Relaxed crystal structures

Ba2MgSi2O7 (P-421m), relaxed in r2SCAN+rVV10:
{"group": "P-42_1m", "cell": {"a": 8.181, "c": 5.406}, "sites": [["Ba", "4e", 0.1642, 0.6642, 0.4899], ["Mg", "2a", 0, 0, 0], ["Si", "4e", 0.3624, 0.8624, 0.045], ["O", "2c", 0, 0.5, 0.8619], ["O", "4e", 0.3588, 0.8588, 0.7479], ["O", "8f", 0.0776, 0.1937, 0.8212]]}

Ba3SrMg2Si4O14 (Cm), relaxed in r2SCAN+rVV10:
{"group": "Cm", "cell": {"a": 11.454, "b": 11.572, "c": 5.326, "beta": 90.54}, "sites": [["Ba", "2a", 0, 0, 0], ["Ba", "4b", 0.1606, 0.335, 0.9778], ["Sr", "2a", 0.328, 0, 0.995], ["Mg", "4b", 0.4125, 0.2493, 0.4836], ["Si", "2a", 0.5175, 0, 0.4362], ["Si", "2a", 0.7972, 0, 0.4446], ["Si", "4b", 0.1691, 0.1357, 0.5341], ["O", "2a", 0.1695, 0, 0.6398], ["O", "2a", 0.5104, 0, 0.7371], ["O", "2a", 0.6577, 0, 0.3522], ["O", "2a", 0.8015, 0, 0.7458], ["O", "4b", 0.0514, 0.191, 0.6558], ["O", "4b", 0.1729, 0.1358, 0.2325], ["O", "4b", 0.2819, 0.1913, 0.6786], ["O", "4b", 0.3518, 0.3859, 0.3091], ["O", "4b", 0.464, 0.1136, 0.294]]}

Ba2Ho(BO3)2Cl (P21/m), relaxed in r2SCAN+rVV10:
{"group": "P2_1/m", "cell": {"a": 6.402, "b": 5.283, "c": 11.184, "beta": 96.58}, "sites": [["Ba", "2e", 0.0911, 0.25, 0.2053], ["Ba", "2e", 0.3428, 0.25, 0.5744], ["Ho", "2e", 0.3477, 0.25, 0.9137], ["B", "2e", 0.624, 0.25, 0.2736], ["B", "2e", 0.7892, 0.25, 0.927], ["O", "2e", 0.4756, 0.25, 0.3528], ["O", "2e", 0.9932, 0.25, 0.9072], ["O", "4f", 0.2902, 0.527, 0.763], ["O", "4f", 0.3261, 0.5298, 0.066], ["Cl", "2e", 0.8514, 0.25, 0.5874]]}
